Relaxed point defects in Ag2Al2SeS3 (C2)

Each is one defect in a periodic cell, named by the atoms that it adds and removes. Nearby atoms may have rearranged, and its site needn't be the most stable one. Unless it was free, the lattice is the bulk crystal's, which may come from another functional.

V in place of one Al atom (Ag12Al11S18Se6V, charge -1, atomic moments summing to 2.5 μB), loosely relaxed in r2SCAN:
48
Lattice="3.2001 -8.6191 5.1206 3.2001 8.6191 5.1206 -5.5279 0 10.3083" pbc="T T T"
S 1.048 -4.19 3.546
S 1.134 1.395 3.881
Ag -0.828 -0.05 4.482
Ag 1.201 -2.9 5.786
Ag 1.275 2.945 5.892
S -0.625 -1.323 6.694
Al 3.659 0.069 7.073
Al 3.66 5.883 7.051
V 3.734 -5.754 7.218
S 1.745 -4.473 7.661
S 1.84 1.243 7.733
S 1.805 7.027 7.661
Al -0.038 -5.6 8.32
Al -0.02 0.114 8.328
Al -0.015 5.864 8.311
S 4.252 -1.334 8.735
S -1.763 -4.203 8.769
S -1.69 1.567 8.769
Ag 2.354 -2.914 9.519
Ag -3.621 0.073 9.634
Ag 2.441 2.882 9.615
Se 0.441 -6.913 10.272
Se 0.452 -1.174 10.278
Se 0.463 4.583 10.269
Ag -1.54 -2.83 10.936
Ag 4.481 0.074 10.878
Ag -1.557 2.926 10.986
S 2.568 -4.177 11.787
S -3.383 -1.297 11.83
S 2.572 1.548 11.808
Al 0.896 -5.637 12.229
Al 0.897 0.111 12.233
Al 0.894 5.861 12.241
S -0.956 -4.478 12.797
S -0.967 1.223 12.835
S -0.915 7.052 12.86
Al -2.806 -5.653 13.396
Al -2.768 5.883 13.422
Al -2.761 0.035 13.565
S 1.514 -1.309 13.88
Ag -0.27 -2.912 14.712
Ag -0.437 2.873 14.692
Se -2.356 -6.876 15.329
Se -2.323 4.612 15.404
Se -2.267 -1.292 15.468
Ag 1.689 0.024 16.085
S -0.143 -4.125 16.913
S -0.222 1.534 16.872

V in place of one Al atom (Ag12Al11S18Se6V, charge +1, atomic moments summing to 0.9 μB), loosely relaxed in r2SCAN:
48
Lattice="3.2001 -8.6191 5.1206 3.2001 8.6191 5.1206 -5.5279 0 10.3083" pbc="T T T"
S 1.044 -4.212 3.626
S 1.09 1.526 3.571
Ag -0.795 0.041 4.506
Se 3.194 4.56 5.135
Ag 1.246 -2.891 5.822
Ag 1.226 2.849 5.756
S -0.6 -1.343 6.662
V 3.671 -5.618 7.097
Al 3.658 0.126 7.084
Al 3.653 5.844 7.099
S 1.802 -4.506 7.702
S 1.806 1.277 7.679
S 1.836 7.027 7.729
Al -0.074 -5.668 8.326
Al -0.026 0.107 8.311
Al -0.019 5.859 8.309
S 4.25 -1.309 8.74
S -1.726 -4.204 8.756
S -1.731 1.531 8.763
Ag 2.392 -2.856 9.579
Ag 2.362 2.876 9.593
Ag -3.57 -0.02 9.656
Se 0.444 -6.918 10.281
Se 0.435 -1.181 10.262
Se 0.411 4.568 10.272
Ag -1.514 -2.885 10.948
Ag 4.475 0.001 10.923
Ag -1.564 2.912 10.948
S 2.591 -4.196 11.776
S -3.376 -1.353 11.818
S 2.602 1.535 11.771
Al 0.907 -5.632 12.241
Al 0.905 0.103 12.215
Al 0.896 5.851 12.224
S -0.941 1.273 12.825
S -0.936 7.031 12.847
S -0.93 -4.47 12.866
Al -2.79 -5.61 13.431
Al -2.729 0.057 13.455
Al -2.76 5.901 13.525
S 1.494 -1.322 13.872
Ag -0.353 -2.856 14.749
Ag -0.379 2.868 14.74
Se -2.32 -6.879 15.438
Se -2.316 -1.187 15.443
Ag 1.68 0.005 16.057
S -0.171 1.544 16.943
S -0.181 -4.172 16.976
